Relaxed surfaces of Mn2TiSi (Fm-3m)

Miller indices refer to the conventional cell with roughly a = 5.8 Å. A slab's termination, or an adsorbate's site, needn't be the most stable one. Unless it was free, the lattice is the bulk crystal's, which may come from another functional.

A (100) slab (8 Mn, 4 Si and 4 Ti atoms, net moment 12.3 μB), relaxed in r2SCAN with the first 8 atoms held:
16
Lattice="4.066 0 0 0 4.066 0 0 0 24.7627" pbc="T T F"
Si 0 0 10.225
Ti 2.033 2.033 10.225
Mn 2.033 0 11.663
Mn 0 2.033 11.663
Ti 0 0 13.1
Si 2.033 2.033 13.1
Mn 2.033 0 14.538
Mn 0 2.033 14.538
Ti 0 0 7.389
Si 2.033 2.033 7.541
Mn 2.033 0 8.777
Mn 0 2.033 8.777
Si 0 0 15.991
Ti 2.033 2.033 16.018
Mn 2.033 0 17.68
Mn 0 2.033 17.68

A (110) slab (12 Mn, 6 Si and 6 Ti atoms, net moment 17.3 μB), relaxed in r2SCAN:
24
Lattice="4.066 0 0 0 5.7501 0 0 0 24.8649" pbc="T T F"
Ti 0 0 7.294
Mn 2.033 1.48 7.331
Mn 2.033 4.27 7.331
Si 0 2.875 7.392
Si 2.033 0 9.4
Mn 0 1.408 9.367
Ti 2.033 2.875 9.412
Mn 0 4.342 9.367
Ti 0 0 11.419
Mn 2.033 1.433 11.427
Si 0 2.875 11.414
Mn 2.033 4.317 11.427
Mn 0 1.442 13.438
Ti 2.033 2.875 13.446
Mn 0 4.308 13.438
Si 2.033 0 13.451
Ti 0 0 15.453
Mn 2.033 1.467 15.498
Si 0 2.875 15.465
Mn 2.033 4.283 15.498
Si 2.033 0 17.473
Mn 0 1.395 17.534
Mn 0 4.355 17.534
Ti 2.033 2.875 17.571

A (111) slab (8 Mn, 4 Si and 4 Ti atoms, net moment 11.8 μB), relaxed in r2SCAN with the first 6 atoms held:
16
Lattice="4.066 0 0 -2.033 3.5212 0 0 0 27.1494" pbc="T T F"
Mn 2.033 1.174 11.5
Si 0 0 12.33
Mn 0 2.347 13.16
Ti 2.033 1.174 13.99
Mn 0 0 14.82
Si 0 2.347 15.65
Ti 0 0 7.32
Mn 0 2.347 8.261
Si 2.033 1.174 8.969
Mn 0 0 9.769
Ti 0 2.347 10.69
Mn 2.033 1.174 16.459
Ti 0 0 17.287
Mn 0 2.347 18.259
Si 2.033 1.174 18.868
Mn 0 0 19.776

A (331) slab (32 Mn, 16 Si and 16 Ti atoms, net moment 51.5 μB), relaxed in r2SCAN:
64
Lattice="4.066 0 0 0 17.7231 0 0 0 25.2534" pbc="T T F"
Ti 0 0.457 7.465
Mn 2.033 16.326 7.631
Mn 0 7.492 7.692
Si 2.033 6.026 8.113
Si 0 14.964 8.071
Mn 2.033 13.559 8.208
Mn 0 4.614 8.277
Ti 2.033 3.157 8.604
Ti 0 12.105 8.622
Mn 2.033 10.596 8.856
Mn 0 1.89 9.147
Si 2.033 0.493 9.401
Si 0 9.292 9.432
Mn 0 16.885 9.548
Mn 2.033 7.941 9.59
Ti 0 6.513 10.015
Ti 2.033 15.421 9.974
Mn 2.033 5.097 10.338
Mn 0 13.954 10.264
Si 2.033 12.582 10.606
Si 0 3.753 10.711
Mn 0 11.211 10.919
Mn 2.033 2.364 10.995
Ti 2.033 9.776 11.314
Ti 0 0.914 11.376
Mn 0 8.372 11.643
Mn 2.033 17.265 11.625
Si 0 15.876 11.924
Si 2.033 7.01 11.998
Mn 2.033 14.452 12.239
Mn 0 5.595 12.33
Ti 0 13.055 12.577
Ti 2.033 4.202 12.677
Mn 2.033 11.661 12.923
Mn 0 2.805 13.014
Si 2.033 1.381 13.329
Si 0 10.246 13.255
Mn 2.033 8.884 13.611
Mn 0 17.715 13.629
Ti 0 7.48 13.939
Ti 2.033 16.342 13.877
Mn 2.033 6.046 14.334
Mn 0 14.892 14.259
Si 2.033 13.504 14.543
Si 0 4.675 14.648
Mn 0 12.16 14.916
Mn 2.033 3.302 14.99
Ti 2.033 10.744 15.238
Ti 0 1.836 15.28
Mn 2.033 0.372 15.705
Mn 0 9.316 15.663
Si 2.033 7.965 15.822
Si 0 16.764 15.853
Mn 2.033 15.367 16.106
Mn 0 6.66 16.397
Ti 2.033 5.151 16.631
Ti 0 14.099 16.649
Mn 0 3.697 17.045
Mn 2.033 12.643 16.976
Si 0 11.231 17.141
Si 2.033 2.293 17.183
Mn 0 0.931 17.623
Mn 2.033 9.765 17.562
Ti 2.033 16.8 17.788
